Relaxed structures: Fm-3m SrF2(111) on I41/a HfGeO4(001)

5 cells of SrF2(111) on 3 of HfGeO4(001), with [1-21] along [110]; the film is strained by +0.7% and −3.1% in the plane and +1.2% along its normal. The learned potential PET-MAD placed the film on the substrate, for up to three pairs of terminations. DFT then relaxed up to 6 Å on each side of the interface, with the rest of the substrate held and the rest of the film rigid, and the same atoms of each slab alone.

The interface (60 F, 21 Ge, 21 Hf, 84 O and 30 Sr atoms), relaxed in r2SCAN+rVV10:
216
Lattice="4.8456 4.8456 0 -9.6912 4.8456 0 0 0 51.2" pbc="T T F"
O 1.048 1.24 6.767
O -5.896 3.604 6.767
O -1.05 3.604 6.767
O -3.797 6.085 6.767
O 1.049 6.085 6.767
O -5.896 8.45 6.767
Ge -4.845 4.843 7.486
Ge 0 4.843 7.486
Ge -4.845 9.689 7.486
Hf -2.424 2.421 7.743
Hf 2.422 2.421 7.743
Hf -2.424 7.267 7.743
O -1.242 0.878 8.436
O -3.602 3.966 8.436
O 1.244 3.966 8.436
O -6.088 5.724 8.436
O -1.242 5.724 8.436
O -3.602 8.812 8.436
O 1.32 1.579 9.459
O -6.166 3.266 9.459
O -1.321 3.266 9.459
O -3.525 6.425 9.459
O 1.32 6.425 9.459
O -6.166 8.111 9.459
Ge -4.846 2.422 10.275
Ge 0 2.422 10.275
Hf -7.268 4.844 10.27
Hf -2.423 4.844 10.27
Hf 2.423 4.844 10.27
Ge -4.846 7.268 10.275
O -0.841 1.115 11.126
O -4.003 3.731 11.125
O 0.842 3.731 11.125
O -5.686 5.961 11.126
O -0.841 5.961 11.126
O -4.003 8.576 11.125
O -6.43 3.724 12.04
O -1.584 3.724 12.04
O 3.261 3.724 12.04
O -8.107 5.968 12.04
O -3.261 5.967 12.04
O 1.584 5.968 12.04
Hf 0 0 12.903
Ge -2.423 2.423 12.903
Ge 2.423 2.423 12.903
Hf -4.846 4.846 12.903
Hf 0 4.846 12.903
Ge -2.423 7.268 12.903
O -1.122 1.584 13.767
O -3.724 3.261 13.767
O 1.122 3.261 13.767
O -5.967 6.43 13.767
O -1.122 6.43 13.767
O -3.724 8.107 13.767
O -5.967 4.007 14.653
O -1.122 4.007 14.653
O 3.724 4.007 14.653
O -8.569 5.684 14.653
O -3.724 5.684 14.653
O 1.122 5.684 14.653
Hf -4.846 2.423 15.516
Hf 0 2.423 15.516
Ge -7.268 4.846 15.516
Ge -2.423 4.846 15.516
Ge 2.423 4.846 15.516
Hf -4.846 7.268 15.516
O -1.584 1.301 16.38
O -3.261 3.545 16.38
O 1.584 3.545 16.38
O -6.43 6.147 16.38
O -1.584 6.147 16.38
O -3.261 8.39 16.38
O 0.839 1.301 17.266
O -5.684 3.545 17.266
O -0.839 3.545 17.266
O -4.007 6.147 17.266
O 0.839 6.147 17.266
O -5.684 8.39 17.266
Ge 0 0 18.13
Hf -2.423 2.423 18.13
Hf 2.423 2.423 18.13
Ge -4.846 4.846 18.13
Ge 0 4.846 18.13
Hf -2.423 7.268 18.13
O -1.295 0.839 18.992
O -3.559 4.005 18.999
O 1.311 4.011 18.974
O -6.137 5.684 18.998
O -1.314 5.676 18.977
O -3.545 8.855 18.99
O 1.312 1.577 19.883
O -6.15 3.269 19.892
O -1.311 3.26 19.891
O -3.551 6.431 19.917
O 1.292 6.426 19.886
O -6.137 8.101 19.918
Ge -4.84 2.443 20.745
Ge -0.002 2.406 20.728
Hf -2.478 4.825 20.752
Hf -7.243 4.855 20.759
Hf 2.45 4.853 20.754
Ge -4.848 7.262 20.795
O 0.847 3.731 21.54
O -0.826 1.114 21.597
O -4.018 3.726 21.625
O -5.676 5.944 21.636
O -0.895 5.984 21.555
O -3.972 8.572 21.614
O -1.542 3.625 22.538
O 1.524 6.001 22.489
O -8.153 6.073 22.53
O -6.373 3.673 22.573
O 3.289 3.757 22.575
O -3.276 5.915 22.592
Hf -0.057 4.865 23.171
Ge -2.39 2.341 23.442
Hf -9.559 4.838 23.369
Ge -2.38 7.2 23.421
Ge 2.337 2.543 23.451
Hf -4.891 4.858 23.492
O 1.049 3.537 24.227
O -6.11 6.46 24.244
O -1.278 1.254 24.256
O -3.585 3.288 24.293
O -1.175 6.178 24.312
O -3.622 8.106 24.269
F -5.867 4.031 25.173
F -8.636 5.56 25.176
F -3.973 5.725 25.493
F -1.273 3.095 26.23
F 2.81 3.845 26.212
Sr -2.508 7.521 26.599
Sr -3.464 3.733 26.735
Sr -6.292 6.44 26.665
Sr -0.717 0.839 26.778
Sr 0.557 4.364 26.781
F -1.724 5.429 27.519
F 1.786 6.284 27.535
F -4.603 8.157 27.522
F 1.153 2.162 27.645
F -5.725 4.242 27.685
F -0.628 0.703 29.247
F -3.437 3.641 29.239
F 0.428 4.509 29.237
F -6.33 6.508 29.231
F -2.506 7.478 29.226
Sr 1.088 2.292 30.113
Sr -5.719 4.258 30.115
Sr -1.825 5.251 30.07
Sr 2.013 6.21 30.101
Sr -4.737 8.135 30.063
F -1.177 2.98 30.948
F 2.7 3.949 30.948
F -7.96 4.918 30.948
F -4.084 5.887 30.948
F -0.208 6.856 30.948
F 1.056 2.308 32.605
F -5.727 4.246 32.605
F -1.851 5.215 32.605
F 2.025 6.184 32.605
F -4.758 8.123 32.605
Sr -1.191 2.968 33.464
Sr 2.686 3.937 33.464
Sr -7.974 4.906 33.464
Sr -4.098 5.875 33.464
Sr -0.222 6.844 33.464
F -0.531 0.718 34.322
F -3.438 3.626 34.322
F 0.439 4.595 34.322
F -6.345 6.533 34.322
F -2.469 7.502 34.322
F -1.205 2.954 35.98
F 2.672 3.923 35.98
F -7.989 4.892 35.98
F -4.112 5.862 35.98
F -0.236 6.831 35.98
Sr -0.545 0.706 36.839
Sr -3.452 3.614 36.839
Sr 0.425 4.583 36.839
Sr -6.359 6.521 36.839
Sr -2.483 7.49 36.839
F 1.085 2.334 37.697
F -5.699 4.272 37.697
F -1.823 5.241 37.697
F 2.054 6.21 37.697
F -4.73 8.148 37.697
F -0.559 0.693 39.355
F -3.466 3.6 39.355
F 0.41 4.569 39.355
F -6.373 6.508 39.355
F -2.497 7.477 39.355
Sr 1.07 2.322 40.216
Sr -5.714 4.261 40.216
Sr -1.837 5.23 40.216
Sr 2.039 6.199 40.216
Sr -4.745 8.137 40.216
F -1.175 2.981 41.08
F 2.702 3.95 41.08
F -7.958 4.919 41.08
F -4.082 5.888 41.08
F -0.205 6.857 41.08
F 1.055 2.302 42.705
F -5.729 4.24 42.705
F -1.853 5.209 42.705
F 2.024 6.178 42.705
F -4.76 8.117 42.705
Sr -1.193 2.961 43.571
Sr 2.683 3.93 43.571
Sr -7.977 4.9 43.571
Sr -4.101 5.869 43.571
Sr -0.224 6.838 43.571
F -0.538 0.707 44.419
F -3.445 3.615 44.419
F 0.431 4.584 44.419
F -6.353 6.522 44.419
F -2.476 7.491 44.419

The strained slab of Fm-3m SrF2(111) alone (60 F and 30 Sr atoms), relaxed in r2SCAN+rVV10:
90
Lattice="4.8456 4.8456 0 -9.6912 4.8456 0 0 0 32" pbc="T T F"
F -1.186 2.963 6.729
F 2.69 3.932 6.729
F -7.97 4.901 6.729
F -4.094 5.87 6.729
F -0.217 6.839 6.729
Sr -0.534 0.709 7.58
Sr -3.442 3.616 7.58
Sr 0.435 4.585 7.58
Sr -6.349 6.523 7.58
Sr -2.473 7.492 7.58
F 1.095 2.336 8.447
F -5.688 4.274 8.447
F -1.812 5.243 8.447
F 2.064 6.212 8.447
F -4.719 8.151 8.447
F -0.556 0.689 10.072
F -3.463 3.596 10.072
F 0.413 4.565 10.072
F -6.371 6.503 10.072
F -2.494 7.472 10.072
Sr 1.073 2.318 10.938
Sr -5.711 4.256 10.938
Sr -1.834 5.225 10.938
Sr 2.042 6.194 10.938
Sr -4.742 8.132 10.938
F -1.173 2.978 11.8
F 2.703 3.947 11.8
F -7.957 4.916 11.8
F -4.081 5.885 11.8
F -0.204 6.854 11.8
F 1.06 2.306 13.457
F -5.724 4.245 13.457
F -1.847 5.214 13.457
F 2.029 6.183 13.457
F -4.755 8.121 13.457
Sr -1.187 2.966 14.316
Sr 2.689 3.935 14.316
Sr -7.971 4.904 14.316
Sr -4.095 5.873 14.316
Sr -0.218 6.842 14.316
F -0.527 0.717 15.175
F -3.434 3.624 15.175
F 0.442 4.593 15.175
F -6.342 6.531 15.175
F -2.465 7.5 15.175
F -1.201 2.952 16.832
F 2.675 3.921 16.832
F -7.985 4.891 16.832
F -4.109 5.86 16.832
F -0.232 6.829 16.832
Sr -0.541 0.705 17.691
Sr -3.449 3.612 17.691
Sr 0.428 4.581 17.691
Sr -6.356 6.519 17.691
Sr -2.479 7.488 17.691
F 1.088 2.332 18.549
F -5.696 4.27 18.549
F -1.819 5.239 18.549
F 2.057 6.208 18.549
F -4.727 8.146 18.549
F -0.555 0.691 20.207
F -3.463 3.598 20.207
F 0.414 4.567 20.207
F -6.37 6.506 20.207
F -2.494 7.475 20.207
Sr 1.073 2.321 21.068
Sr -5.71 4.259 21.068
Sr -1.834 5.228 21.068
Sr 2.043 6.197 21.068
Sr -4.741 8.135 21.068
F -1.171 2.979 21.932
F 2.705 3.948 21.932
F -7.955 4.918 21.932
F -4.079 5.887 21.932
F -0.202 6.856 21.932
F 1.058 2.3 23.558
F -5.726 4.238 23.558
F -1.849 5.207 23.558
F 2.027 6.177 23.558
F -4.757 8.115 23.558
Sr -1.19 2.96 24.424
Sr 2.687 3.929 24.424
Sr -7.974 4.898 24.424
Sr -4.097 5.867 24.424
Sr -0.221 6.836 24.424
F -0.534 0.705 25.271
F -3.442 3.613 25.271
F 0.435 4.582 25.271
F -6.349 6.52 25.271
F -2.473 7.489 25.271
